Relaxed point defects in AlNbN2 (P63/mmc)

Each is one defect in a periodic cell, named by the atoms that it adds and removes. Nearby atoms may have rearranged, and its site needn't be the most stable one. Unless it was free, the lattice is the bulk crystal's, which may come from another functional.

N in place of one Al atom (Al23N49Nb24, charge -3, atomic moments summing to 0.8 μB), loosely relaxed in r2SCAN:
96
Lattice="8.7579 5.0564 0 0 10.1128 0 0 0 10.246" pbc="T T T"
Al 1.409 2.454 0.001
Al 2.93 5.04 0.003
Al 0 5.059 0.011
Al 7.349 7.51 0.002
Al 5.829 10.095 0.002
Al 1.595 7.562 0.17
Al 7.166 12.614 0.178
N 2.911 1.692 1.111
N 1.46 4.231 1.129
N 4.359 4.214 1.129
N 0.001 6.746 1.12
N 2.967 6.725 1.14
N 5.848 6.747 1.112
N 4.399 9.273 1.128
N 7.299 9.288 1.128
N 5.791 11.78 1.143
N 0 1.787 1.19
N 7.177 4.175 1.226
N 1.58 9.231 1.223
Nb 1.449 0.843 2.534
Nb 7.311 5.898 2.536
Nb 0 8.453 2.534
Nb 0.001 3.396 2.58
Nb 2.906 3.378 2.569
Nb 5.807 3.373 2.603
Nb 1.459 5.909 2.586
Nb 4.389 5.9 2.572
Nb 2.953 8.429 2.602
Nb 5.855 8.435 2.57
Nb 4.371 10.958 2.572
Nb 7.301 10.964 2.586
N 0.001 1.698 4.006
N 2.914 1.696 4.014
N 1.458 4.233 4.029
N 4.363 4.229 4.026
N 7.301 4.224 4.022
N 2.924 6.745 4.03
N 0.001 6.766 4.03
N 5.846 6.753 4.015
N 1.459 9.281 4.021
N 4.398 9.285 4.027
N 7.302 9.288 4.031
N 5.836 11.8 4.03
Al -0.001 0.022 5.126
Al 1.453 2.547 5.126
Al 4.375 2.545 5.126
Al 2.913 5.077 5.133
Al 5.835 5.082 5.114
Al 1.452 7.602 5.14
Al 4.383 7.602 5.126
Al 7.306 7.603 5.126
Al 2.924 10.138 5.113
Al 5.845 10.133 5.132
Al 7.306 12.659 5.14
Al 0.001 5.081 5.153
N 1.464 0.892 6.214
N 0.001 3.386 6.238
N 2.911 3.402 6.222
N 5.813 3.39 6.211
N 1.459 5.916 6.237
N 4.367 5.924 6.216
N 7.293 5.949 6.214
N 2.945 8.448 6.211
N 5.847 8.459 6.224
N 4.388 10.98 6.217
N 7.299 10.973 6.238
N 8.757 13.508 6.267
Nb 0 1.682 7.719
Nb 2.942 1.726 7.666
Nb 1.456 4.23 7.694
Nb 4.352 4.245 7.68
Nb 7.2 4.292 7.66
Nb 2.929 6.76 7.693
Nb 5.812 6.782 7.666
Nb 4.403 9.301 7.68
Nb 7.302 9.284 7.694
Nb 1.556 9.351 7.657
Nb 5.826 11.814 7.692
Nb 8.754 11.84 7.757
N 1.568 0.911 9.045
N 7.19 5.967 9.044
N 0.001 3.374 9.147
N 2.901 3.389 9.135
N 5.72 3.401 9.126
N 4.369 5.918 9.142
N 0.65 8.359 9.135
N 5.858 8.443 9.135
N 3.038 8.456 9.126
N 4.388 10.975 9.144
N 8.103 13.416 9.138
N 1.48 5.865 9.152
N 7.277 10.917 9.152
Al 4.33 2.539 10.239
Al 5.922 5.053 10.238
Al 4.429 7.596 10.24
Al 2.838 10.11 10.238

N in place of one Nb atom (Al24N49Nb23, charge +2), loosely relaxed in r2SCAN:
96
Lattice="8.7579 5.0564 0 0 10.1128 0 0 0 10.246" pbc="T T T"
Al 2.906 5.047 0.01
Al 5.83 5.045 0.019
Al 1.461 7.602 0.009
Al 4.388 7.573 0.009
Al 2.921 10.106 0.015
Al 5.84 10.105 0.018
Al 8.756 10.143 0.038
Al 4.359 12.624 0.002
Al 7.288 12.658 0.007
N 1.457 4.211 1.127
N 4.371 4.205 1.102
N 2.92 6.735 1.106
N 5.831 6.736 1.122
N 8.755 6.731 1.101
N 1.458 9.251 1.124
N 4.389 9.258 1.106
N 7.296 9.27 1.129
N 2.922 11.793 1.12
N 5.838 11.79 1.106
N 8.757 11.804 1.102
N 7.295 14.314 1.117
Nb 2.921 3.36 2.555
Nb 1.466 5.894 2.56
Nb 4.376 5.89 2.562
Nb 7.299 5.887 2.557
Nb 0 8.429 2.56
Nb 2.927 8.413 2.562
Nb 5.847 8.415 2.567
Nb 8.756 8.417 2.566
Nb 1.459 10.937 2.554
Nb 4.389 10.948 2.559
Nb 7.302 10.95 2.567
Nb 5.836 13.47 2.559
N 0.001 1.678 4.034
N 1.45 4.202 4.033
N 4.374 4.198 4.017
N 2.918 6.733 4.021
N 5.822 6.732 4.001
N 0 6.761 4.021
N 1.466 9.256 3.995
N 4.396 9.254 4.024
N 2.943 11.784 3.99
N 5.845 11.786 4.022
N 7.296 14.311 4
N 7.33 9.25 4.061
Al 1.515 2.455 5.068
Al 2.91 5.042 5.119
Al 5.824 5.033 5.103
Al 0.021 5.127 5.074
Al 7.265 7.502 5.13
Al 1.464 7.606 5.114
Al 4.381 7.564 5.123
Al 2.948 10.085 5.098
Al 5.858 10.092 5.125
Al 4.382 12.62 5.12
Al 7.294 12.656 5.118
Al 8.742 5.088 5.175
N 2.885 3.346 6.241
N 7.195 5.836 6.219
N 1.53 10.87 6.185
N 0.013 3.266 6.325
N 1.443 5.907 6.252
N 4.356 5.889 6.261
N 2.933 8.414 6.255
N 5.879 8.399 6.276
N 4.379 10.943 6.259
N 7.315 10.938 6.265
N 5.823 13.463 6.261
N 8.752 13.522 6.267
N 0.416 2.397 7.335
Nb 2.865 1.667 7.68
Nb 4.344 4.194 7.683
Nb 7.245 4.244 7.684
Nb 1.433 4.255 7.7
Nb 2.913 6.749 7.685
Nb 5.841 6.673 7.689
Nb 1.504 9.31 7.685
Nb 4.395 9.252 7.688
Nb 7.302 9.306 7.727
Nb 5.821 11.786 7.685
Nb 8.757 11.837 7.69
N 2.882 3.345 9.118
N 7.209 5.847 9.137
N 1.455 5.918 9.116
N 4.359 5.891 9.108
N 2.932 8.418 9.114
N 5.866 8.403 9.117
N 4.375 10.946 9.108
N 7.288 10.971 9.113
N 5.819 13.467 9.106
N 8.751 13.522 9.099
N 8.73 8.53 9.197
N 1.528 10.888 9.15
Al 1.419 2.49 10.206
Al 8.75 5.099 10.178
Al 7.32 7.542 10.205

N in place of one Nb atom (Al24N49Nb23, charge -2), loosely relaxed in r2SCAN:
96
Lattice="8.7579 5.0564 0 0 10.1128 0 0 0 10.246" pbc="T T T"
Al 5.781 5.029 0.069
N 2.925 1.692 1.12
N 1.465 4.221 1.121
N 4.364 4.21 1.117
N 2.92 6.747 1.111
N 8.756 6.745 1.116
N 1.459 9.263 1.127
N 4.383 9.271 1.102
N 7.289 9.281 1.126
N 5.841 11.802 1.111
N 8.756 11.808 1.101
N 5.809 6.765 1.16
N 7.3 14.297 1.159
Nb 1.467 0.85 2.555
Nb 0.009 3.379 2.554
Nb 2.913 3.37 2.559
Nb 1.463 5.904 2.559
Nb 4.375 5.907 2.57
Nb 7.297 5.902 2.567
Nb 0.002 8.43 2.562
Nb 2.925 8.428 2.56
Nb 5.84 8.433 2.563
Nb 4.383 10.961 2.559
Nb 7.3 10.964 2.559
Nb 5.84 13.48 2.569
N 0.003 1.69 4.018
N 2.933 1.695 3.989
N 1.472 4.225 3.989
N 4.372 4.212 4.014
N 7.297 4.216 4.017
N 2.926 6.747 4.017
N 5.839 6.742 4.019
N 0.004 6.758 4.022
N 1.472 9.256 3.989
N 4.391 9.27 4.022
N 7.29 9.293 3.989
N 5.844 11.807 4.017
Al 4.359 2.52 5.128
Al 2.9 5.049 5.127
Al 5.791 5.033 5.099
Al 0.017 5.088 5.115
Al 1.478 7.597 5.126
Al 4.401 7.582 5.136
Al 7.345 7.652 5.113
Al 0.078 10.126 5.111
Al 2.953 10.118 5.113
Al 5.857 10.128 5.128
Al 7.304 12.667 5.135
Al 1.406 2.502 5.237
N 7.258 5.88 6.146
N 2.929 3.381 6.22
N 5.833 3.375 6.244
N 1.464 5.934 6.23
N 4.375 5.901 6.244
N 2.94 8.422 6.246
N 5.886 8.419 6.243
N 0.011 8.485 6.244
N 8.748 8.552 6.161
N 1.565 10.891 6.158
N 4.41 10.951 6.232
N 7.301 10.988 6.247
N 8.042 6.309 7.25
Nb 2.875 1.698 7.677
Nb 1.446 4.18 7.678
Nb 4.359 4.208 7.693
Nb 7.251 4.289 7.7
Nb 2.904 6.749 7.686
Nb 5.88 6.676 7.701
Nb 0.002 6.78 7.685
Nb 1.475 9.342 7.677
Nb 4.403 9.262 7.684
Nb 7.36 9.255 7.678
Nb 5.833 11.792 7.686
N 2.922 3.376 9.144
N 1.456 5.927 9.136
N 4.354 5.905 9.134
N 2.934 8.427 9.121
N 5.877 8.424 9.126
N 0.013 8.471 9.124
N 4.4 10.944 9.135
N 7.301 10.976 9.12
N 5.825 13.466 9.134
N 8.736 8.504 9.174
N 1.513 10.903 9.174
N 7.117 5.8 9.33
Al 1.4 2.498 10.13
Al -0.001 5.055 10.242
Al 2.891 5.052 10.24
Al 8.739 5.111 10.185
Al 7.334 7.549 10.185
Al 1.461 7.606 10.244
Al 4.392 7.582 10.243
Al 2.916 10.118 10.242
Al 5.855 10.11 10.243
Al 4.358 12.624 10.239
Al 7.299 12.66 10.244

N in place of one Nb atom (Al24N49Nb23, charge -4), loosely relaxed in r2SCAN:
96
Lattice="8.7579 5.0564 0 0 10.1128 0 0 0 10.246" pbc="T T T"
Al 7.299 12.646 0.001
Al 5.791 5.01 0.072
N 0.003 1.684 1.127
N 1.472 4.219 1.117
N 4.372 4.201 1.123
N 2.92 6.744 1.115
N 1.455 9.255 1.132
N 4.381 9.267 1.104
N 7.287 9.272 1.125
N 2.932 11.801 1.122
N 5.843 11.791 1.117
N 8.754 11.796 1.11
N 5.808 6.757 1.163
N 7.3 14.282 1.176
Nb 0.013 3.377 2.547
Nb 1.467 0.849 2.552
Nb 2.92 3.365 2.554
Nb 1.468 5.904 2.554
Nb 4.376 5.905 2.568
Nb 7.3 5.903 2.568
Nb 0.003 8.429 2.571
Nb 2.926 8.43 2.561
Nb 5.833 8.432 2.559
Nb 4.38 10.956 2.559
Nb 7.299 10.958 2.557
Nb 5.841 13.476 2.579
N 0.011 1.701 3.981
N 2.934 1.698 3.991
N 1.492 4.229 3.968
N 4.377 4.216 4.014
N 7.3 4.237 4.043
N 2.927 6.746 4.012
N 5.828 6.746 3.999
N 0.003 6.755 4.011
N 1.463 9.261 3.995
N 4.379 9.277 4.006
N 7.289 9.291 3.973
N 5.846 11.801 4.018
Al 4.371 2.526 5.13
Al 0.025 5.117 5.09
Al 2.909 5.051 5.127
Al 5.81 5.069 5.117
Al 1.478 7.605 5.134
Al 4.403 7.592 5.136
Al 7.364 7.657 5.114
Al 2.931 10.123 5.127
Al 5.848 10.119 5.13
Al 7.301 12.669 5.143
Al 0.062 0.042 5.168
Al 1.418 2.507 5.219
N 0.046 3.55 6.083
N 2.941 3.377 6.216
N 5.843 3.387 6.227
N 1.477 5.934 6.214
N 4.379 5.893 6.236
N 7.319 5.978 6.154
N 0.004 8.428 6.226
N 2.938 8.423 6.22
N 5.857 8.435 6.185
N 1.53 10.919 6.153
N 4.401 10.953 6.219
N 7.3 10.965 6.233
N 7.813 6.774 7.324
Nb 7.393 9.181 7.636
Nb 2.864 1.687 7.679
Nb 1.459 4.171 7.668
Nb 4.371 4.195 7.695
Nb 7.334 4.251 7.717
Nb 5.862 6.637 7.719
Nb 0.003 6.739 7.685
Nb 2.905 6.756 7.687
Nb 1.435 9.315 7.689
Nb 4.386 9.255 7.681
Nb 5.84 11.79 7.685
N 2.927 3.362 9.147
N 1.456 5.909 9.149
N 5.868 8.399 9.139
N 4.402 10.934 9.144
N 7.3 10.942 9.123
N 4.342 5.877 9.16
N 0.002 8.411 9.156
N 2.934 8.417 9.151
N 8.747 8.495 9.189
N 1.515 10.91 9.204
N 5.829 13.449 9.157
N 7.135 5.783 9.355
Al 1.399 2.488 10.123
Al 2.894 5.042 10.236
Al 8.744 5.107 10.16
Al 7.335 7.528 10.183
Al 1.459 7.595 10.243
Al 4.39 7.571 10.24
Al 2.914 10.109 10.238
Al 5.859 10.088 10.224
Al 8.754 10.102 10.234
Al 4.366 12.61 10.238

N in place of one Nb atom (Al24N49Nb23, charge -6), loosely relaxed in r2SCAN:
96
Lattice="8.7579 5.0564 0 0 10.1128 0 0 0 10.246" pbc="T T T"
Al 4.426 7.572 0.007
Al 5.873 10.078 0.007
Al 5.802 5.009 0.055
Al 0.023 5.112 0.054
N 0.001 1.685 1.098
N 4.38 4.193 1.115
N 2.934 6.744 1.115
N 0.019 6.752 1.115
N 1.466 9.255 1.122
N 4.371 9.275 1.128
N 2.935 11.8 1.121
N 5.844 11.785 1.115
N 1.52 4.236 1.161
N 5.801 6.712 1.161
N 7.305 9.317 1.162
N 7.309 14.263 1.162
Nb 0.007 3.37 2.549
Nb 7.303 5.894 2.549
Nb 1.46 0.844 2.554
Nb 2.93 3.363 2.563
Nb 1.483 5.901 2.563
Nb 4.387 5.892 2.566
Nb 0.011 8.421 2.563
Nb 2.93 8.428 2.563
Nb 5.856 8.415 2.55
Nb 4.383 10.947 2.562
Nb 7.308 10.955 2.566
Nb 5.851 13.461 2.563
N 0.001 1.684 3.99
N 1.511 4.23 3.967
N 4.384 4.194 4.009
N 0.019 6.748 4.01
N 2.933 6.745 4.009
N 5.829 6.734 3.97
N 1.464 9.258 3.998
N 4.379 9.27 3.997
N 7.3 9.283 3.969
N 2.932 11.8 3.999
N 5.842 11.785 4.009
N 7.31 14.274 3.967
Al 2.917 5.048 5.13
Al 5.817 5.015 5.082
Al 0.024 5.096 5.083
Al 1.482 7.604 5.133
Al 4.416 7.575 5.121
Al 2.921 10.111 5.131
Al 5.865 10.086 5.121
Al 4.373 12.612 5.133
Al 7.304 12.647 5.13
Al 0.001 0.045 5.213
Al 1.421 2.505 5.213
Al 7.392 7.531 5.309
N 0.08 3.546 6.073
N 7.187 5.742 6.073
N 2.946 3.366 6.216
N 1.49 5.938 6.207
N 4.362 5.877 6.207
N 0.018 8.406 6.216
N 2.947 8.422 6.218
N 5.823 8.437 6.158
N 1.517 10.922 6.158
N 4.397 10.934 6.217
N 7.308 10.981 6.206
N 5.821 13.438 6.208
Nb 2.875 1.68 7.683
Nb 1.484 4.204 7.683
Nb 4.391 4.194 7.682
Nb 0.023 6.741 7.682
Nb 5.916 6.657 7.681
Nb 2.933 6.75 7.681
Nb 7.41 9.244 7.681
Nb 1.441 9.311 7.683
Nb 4.405 9.255 7.685
Nb 5.837 11.782 7.681
Nb 7.32 14.309 7.683
N 7.671 7.369 7.787
N 2.955 3.367 9.15
N 4.369 5.878 9.149
N 2.948 8.421 9.147
N 4.398 10.933 9.148
N 7.311 10.974 9.149
N 1.502 5.946 9.155
N 0.021 8.398 9.15
N 5.804 8.447 9.224
N 1.518 10.922 9.207
N 5.82 13.424 9.155
N 0.14 3.594 9.298
N 7.174 5.667 9.299
Al 7.477 7.482 9.823
Al 0.01 0.023 10.164
Al 1.444 2.508 10.163
Al 2.919 5.051 10.235
Al 1.489 7.603 10.233
Al 2.927 10.108 10.232
Al 4.378 12.606 10.233
Al 7.303 12.644 10.235

N in place of one Nb atom (Al24N49Nb23, charge -1, atomic moments summing to 0.8 μB), loosely relaxed in r2SCAN:
96
Lattice="8.7579 5.0564 0 0 10.1128 0 0 0 10.246" pbc="T T T"
Al 2.916 10.114 0.002
Al 8.755 10.115 0.002
Al 5.782 5.029 0.071
N 0 1.69 1.115
N 2.928 1.692 1.119
N 1.466 4.223 1.119
N 4.361 4.208 1.113
N 2.917 6.749 1.106
N 1.459 9.264 1.123
N 4.384 9.271 1.097
N 7.289 9.279 1.122
N 5.84 11.799 1.106
N 8.757 11.808 1.096
N 5.808 6.764 1.159
N 7.3 14.297 1.158
Nb 1.469 0.849 2.554
Nb 0.008 3.381 2.552
Nb 2.913 3.371 2.559
Nb 1.462 5.908 2.559
Nb 4.37 5.907 2.571
Nb 7.296 5.9 2.567
Nb 0.003 8.431 2.562
Nb 2.925 8.429 2.559
Nb 5.841 8.434 2.562
Nb 4.385 10.956 2.559
Nb 7.301 10.962 2.559
Nb 5.84 13.477 2.569
N 0.005 1.69 4.016
N 2.935 1.695 3.991
N 1.472 4.226 3.99
N 4.368 4.21 4.019
N 7.298 4.218 4.021
N 2.924 6.747 4.021
N 5.84 6.742 4.022
N 0.004 6.759 4.026
N 1.473 9.256 3.991
N 4.392 9.269 4.027
N 7.291 9.293 3.991
N 5.843 11.804 4.022
Al 4.361 2.521 5.123
Al 2.901 5.05 5.123
Al 5.794 5.033 5.098
Al 0.014 5.091 5.107
Al 1.478 7.598 5.127
Al 4.401 7.581 5.136
Al 7.345 7.655 5.106
Al 0.083 10.123 5.105
Al 2.953 10.113 5.107
Al 5.856 10.127 5.128
Al 7.302 12.668 5.134
Al 1.413 2.504 5.207
N 2.906 3.369 6.239
N 5.828 3.378 6.248
N 0 3.504 6.163
N 1.463 5.928 6.244
N 4.374 5.895 6.248
N 7.276 5.892 6.157
N 1.575 10.897 6.161
N 4.403 10.952 6.247
N 2.938 8.422 6.252
N 5.891 8.416 6.25
N 0.011 8.487 6.251
N 7.298 10.985 6.254
N 8.058 6.322 7.262
Nb 1.416 4.202 7.678
Nb 4.354 4.206 7.694
Nb 7.245 4.297 7.702
Nb 2.911 6.748 7.686
Nb 5.881 6.664 7.704
Nb 0 6.785 7.685
Nb 1.471 9.342 7.676
Nb 4.41 9.255 7.684
Nb 7.36 9.254 7.677
Nb 2.884 11.776 7.678
Nb 5.835 11.797 7.686
N 2.901 3.365 9.126
N 1.455 5.922 9.121
N 4.351 5.9 9.129
N 2.932 8.427 9.115
N 5.882 8.421 9.118
N 0.014 8.475 9.116
N 4.393 10.945 9.119
N 7.3 10.973 9.113
N 5.82 13.467 9.13
N 8.75 8.512 9.169
N 1.526 10.913 9.169
N 7.117 5.8 9.329
Al 1.406 2.501 10.157
Al 2.892 5.054 10.244
Al 8.741 5.11 10.189
Al 7.333 7.549 10.189
Al 1.46 7.608 10.243
Al 4.392 7.581 10.244
Al 5.855 10.107 10.242
Al 4.359 12.626 10.243
Al 7.297 12.661 10.245

N in place of one Nb atom (Al24N49Nb23, charge -3, atomic moments summing to 0.9 μB), loosely relaxed in r2SCAN:
96
Lattice="8.7579 5.0564 0 0 10.1128 0 0 0 10.246" pbc="T T T"
Al 5.783 5.029 0.074
N 0.002 1.69 1.124
N 2.928 1.694 1.122
N 1.468 4.225 1.121
N 4.366 4.21 1.119
N 2.919 6.749 1.112
N 1.457 9.26 1.128
N 4.38 9.27 1.105
N 7.286 9.28 1.126
N 5.841 11.801 1.112
N 8.755 11.806 1.102
N 5.804 6.766 1.167
N 7.3 14.291 1.166
Nb 1.468 0.853 2.551
Nb 0.011 3.378 2.55
Nb 2.916 3.371 2.559
Nb 1.462 5.91 2.559
Nb 4.374 5.91 2.572
Nb 7.297 5.902 2.566
Nb 0.001 8.426 2.563
Nb 2.924 8.428 2.561
Nb 5.836 8.433 2.563
Nb 4.386 10.959 2.559
Nb 7.301 10.962 2.56
Nb 5.842 13.479 2.571
N 0.015 1.699 3.985
N 2.936 1.698 3.987
N 1.475 4.227 3.987
N 4.375 4.215 4.016
N 7.296 4.213 4.01
N 2.924 6.748 4.018
N 5.833 6.745 4.01
N 0.002 6.755 4.021
N 1.469 9.257 3.987
N 4.388 9.271 4.019
N 7.29 9.291 3.987
N 5.846 11.805 4.017
Al 4.364 2.522 5.13
Al 5.802 5.039 5.108
Al 0.015 5.085 5.116
Al 2.902 5.052 5.129
Al 1.473 7.599 5.132
Al 4.404 7.583 5.142
Al 7.354 7.648 5.109
Al 0.079 10.135 5.11
Al 2.95 10.119 5.115
Al 5.855 10.125 5.132
Al 7.304 12.67 5.142
Al 1.408 2.502 5.232
N 7.294 5.903 6.078
N 8.754 8.545 6.148
N 1.558 10.9 6.145
N 2.931 3.382 6.219
N 5.834 3.378 6.241
N 1.464 5.93 6.227
N 4.379 5.9 6.24
N 2.938 8.422 6.233
N 5.882 8.42 6.232
N 0.008 8.476 6.234
N 4.405 10.954 6.224
N 7.299 10.981 6.238
N 7.989 6.296 7.283
Nb 2.868 1.704 7.677
Nb 1.446 4.169 7.677
Nb 4.361 4.21 7.694
Nb 7.262 4.312 7.708
Nb 5.902 6.672 7.709
Nb 2.907 6.754 7.686
Nb 7.364 9.243 7.676
Nb 1.471 9.341 7.676
Nb 4.391 9.263 7.684
Nb 5.838 11.785 7.687
Nb 8.752 11.823 7.685
N 2.923 3.376 9.147
N 1.455 5.923 9.14
N 4.357 5.901 9.142
N 2.929 8.426 9.134
N 5.868 8.422 9.135
N 0.005 8.463 9.133
N 4.395 10.946 9.144
N 7.299 10.97 9.13
N 5.826 13.47 9.141
N 8.74 8.5 9.185
N 1.512 10.908 9.187
N 7.126 5.805 9.361
Al 1.4 2.497 10.129
Al 2.892 5.054 10.239
Al 8.742 5.113 10.183
Al 7.335 7.549 10.186
Al 1.458 7.606 10.24
Al 4.392 7.582 10.239
Al 2.914 10.117 10.241
Al 5.852 10.107 10.24
Al 8.756 10.111 10.24
Al 4.36 12.623 10.239
Al 7.298 12.661 10.239

N in place of one Nb atom (Al24N49Nb23, charge -5, atomic moments summing to 0.8 μB), loosely relaxed in r2SCAN:
96
Lattice="8.7579 5.0564 0 0 10.1128 0 0 0 10.246" pbc="T T T"
Al 4.429 7.572 0.007
Al 5.874 10.076 0.007
Al 5.801 5.013 0.06
Al 0.019 5.11 0.059
N 0.003 1.684 1.087
N 4.38 4.191 1.114
N 2.933 6.746 1.111
N 0.02 6.752 1.113
N 1.467 9.256 1.117
N 4.371 9.275 1.125
N 2.935 11.799 1.117
N 5.843 11.785 1.112
N 1.519 4.235 1.162
N 5.8 6.713 1.161
N 7.304 9.317 1.161
N 7.309 14.264 1.162
Nb 0.002 3.372 2.548
Nb 7.299 5.897 2.548
Nb 5.859 8.416 2.55
Nb 2.931 3.364 2.563
Nb 1.488 5.902 2.564
Nb 4.383 5.895 2.566
Nb 0.011 8.42 2.563
Nb 2.932 8.427 2.562
Nb 4.385 10.944 2.562
Nb 1.464 10.954 2.555
Nb 7.305 10.953 2.566
Nb 5.851 13.458 2.563
N 0.006 1.682 3.998
N 1.51 4.229 3.965
N 4.385 4.193 4.011
N 0.021 6.747 4.012
N 2.933 6.747 4.013
N 5.828 6.735 3.971
N 1.466 9.259 4.004
N 4.378 9.27 4.001
N 7.299 9.283 3.97
N 2.931 11.798 4.004
N 5.841 11.784 4.012
N 7.31 14.274 3.966
Al 2.919 5.049 5.126
Al 5.817 5.019 5.077
Al 0.022 5.094 5.078
Al 1.481 7.602 5.133
Al 4.417 7.575 5.122
Al 2.922 10.111 5.127
Al 5.866 10.084 5.122
Al 4.375 12.613 5.133
Al 7.305 12.645 5.126
Al 1.426 2.511 5.2
Al 8.755 5.094 5.198
Al 7.394 7.529 5.315
N 0.085 3.55 6.076
N 7.185 5.734 6.076
N 2.941 3.365 6.221
N 1.49 5.932 6.22
N 4.363 5.875 6.21
N 0.016 8.415 6.224
N 2.939 8.424 6.23
N 5.824 8.436 6.164
N 1.513 10.923 6.187
N 4.391 10.94 6.229
N 7.31 10.982 6.209
N 5.827 13.441 6.221
Nb 2.862 1.677 7.683
Nb 1.479 4.199 7.683
Nb 4.387 4.192 7.682
Nb 0.023 6.743 7.681
Nb 2.936 6.745 7.681
Nb 5.915 6.651 7.681
Nb 7.417 9.249 7.681
Nb 1.447 9.326 7.682
Nb 4.411 9.252 7.685
Nb 5.844 11.778 7.682
Nb 7.312 14.319 7.683
N 7.675 7.367 7.788
N 2.95 3.366 9.145
N 1.502 5.941 9.142
N 4.369 5.876 9.146
N 0.019 8.407 9.142
N 2.942 8.423 9.135
N 4.393 10.938 9.136
N 7.313 10.976 9.146
N 5.825 13.426 9.141
N 5.807 8.446 9.218
N 1.516 10.92 9.179
N 0.144 3.6 9.293
N 7.171 5.658 9.293
Al 7.481 7.479 9.819
Al 0.005 0.015 10.178
Al 1.449 2.515 10.175
Al 2.919 5.052 10.24
Al 1.488 7.6 10.233
Al 2.928 10.107 10.237
Al 4.38 12.608 10.234
Al 7.303 12.643 10.239
